Trigonal Zr5B4 from first principles

This crystal was built from Zr5C4 (R-3m; itself a constructed crystal) by replacing C by B.

Method
The geometry is from r2SCAN (VASP, 520 eV cutoff) under symmetry constraints. Values from PBEsol (Quantum ESPRESSO), the machine-learned potential MACE-MPA-0 and GAM (VASP) follow a separate relaxation.

Computing times, on virtual CPUs of a shared Intel Xeon server
Method | k-points | One run
r2SCAN (VASP) | 11×11×11 | not given
PBEsol (Quantum ESPRESSO) | 11×11×11 | 4.2 min on 8 CPUs
GAM (VASP) | 11×11×11 | not given
MACE-MPA-0 | n/a | under 1 s on 1 CPU
One run is the wall time to compute the 9-atom cell from scratch, at fixed geometry with those k-points, plus any analysis of its bands, orbitals and charges, which differs between methods.

GAM is a nonseparable gradient functional of the Minnesota family, made for molecules, including those with transition metals. The density of states is a broadened average over interpolated bands, and can be 20% or more from the value at the Fermi level itself.

Structure
The crystal is trigonal (R-3m). Its primitive cell in extended XYZ format, in Å:
9
Lattice="3.4882 0 0 -1.7441 -3.0209 0 0 2.0139 -13.7521" pbc="T T T"
B 1.744 -1.007 -9.429
B 0 0 -4.323
B 1.744 -1.007 -1.411
B 0 0 -12.341
Zr 0 0 0
Zr 1.744 -1.007 -5.518
Zr 0 0 -8.235
Zr 1.744 1.007 -10.906
Zr 0 -2.014 -2.846

Stability
At 0 K, MACE-MPA-0 finds no imaginary vibration in a supercell of 36 atoms.

Properties
Property | r2SCAN | PBEsol | MACE-MPA-0 | GAM
Formation energy (eV/atom) | −0.442 | −0.390 | −0.391 | 0.000
Volume per atom (Å³) | 16.10 | 15.55 | 16.08 | 15.30
Bulk modulus (GPa) | n/a | n/a | 120 | n/a
Density of states at E_F (states/eV per atom) | 0.66 | 0.70 | n/a | 0.60

It has no band gap in r2SCAN, and the states at the Fermi level are mainly Zr d and B p.